Relaxed crystal structures

Sc5FeGe2 (Cmcm), relaxed in PBEsol:
{"group": "Cmcm", "cell": {"a": 13.586, "b": 7.726, "c": 5.745}, "sites": [["Sc", "8e", 0.3443, 0, 0], ["Sc", "4c", 0, 0.2579, 0.25], ["Sc", "8g", 0.1196, 0.8609, 0.25], ["Fe", "4c", 0, 0.5999, 0.25], ["Ge", "8g", 0.3029, 0.6876, 0.25]]}

Ti5FeGe2 (P-4m2), relaxed in PBEsol:
{"group": "P-4m2", "cell": {"a": 4.854, "c": 4.893}, "sites": [["Fe", "1a", 0, 0, 0], ["Ti", "1d", 0, 0, 0.5], ["Ti", "4k", 0.2456, 0.5, 0.2397], ["Ge", "2g", 0, 0.5, 0.7436]]}

Sc5FeGe2 (I4/mcm), relaxed in PBEsol:
{"group": "I4/mcm", "cell": {"a": 10.632, "c": 5.303}, "sites": [["Sc", "4b", 0, 0.5, 0.25], ["Sc", "16k", 0.0794, 0.202, 0], ["Fe", "4a", 0, 0, 0.25], ["Ge", "8h", 0.158, 0.658, 0]]}

Ti5FeGe2 (Cmcm), relaxed in PBEsol:
{"group": "Cmcm", "cell": {"a": 12.834, "b": 7.344, "c": 5.147}, "sites": [["Ti", "8e", 0.3443, 0, 0], ["Ti", "4c", 0, 0.2429, 0.25], ["Ti", "8g", 0.1151, 0.8649, 0.25], ["Fe", "4c", 0, 0.5808, 0.25], ["Ge", "8g", 0.3021, 0.6883, 0.25]]}

V4FeGe3 (P-31m), relaxed in PBEsol:
{"group": "P-31m", "cell": {"a": 7.086, "c": 4.853}, "sites": [["Fe", "2c", "1/3", "2/3", 0], ["V", "2d", "1/3", "2/3", 0.5], ["V", "6k", 0.2246, 0, 0.2794], ["Ge", "6k", 0.6001, 0, 0.235]]}
